Relaxed crystal structures

Rb3U4O13 (Cmcm), relaxed in r2SCAN+U:
{"group": "Cmcm", "cell": {"a": 6.058, "b": 34.225, "c": 6.057}, "sites": [["Rb", "4c", 0, 0.1199, 0.25], ["Rb", "4c", 0, 0.25, 0.25], ["Rb", "4c", 0, 0.3803, 0.25], ["U", "4c", 0, 0.5524, 0.25], ["U", "4c", 0, 0.687, 0.25], ["U", "4c", 0, 0.8155, 0.25], ["U", "4c", 0, 0.9419, 0.25], ["O", "4c", 0, 0.4989, 0.25], ["O", "4c", 0, 0.6314, 0.25], ["O", "4c", 0, 0.7455, 0.25], ["O", "4c", 0, 0.8772, 0.25], ["O", "4c", 0, 0.9946, 0.25], ["O", "16h", 0.2458, 0.4346, 0.5063], ["O", "16h", 0.2477, 0.1881, 0.5024]]}
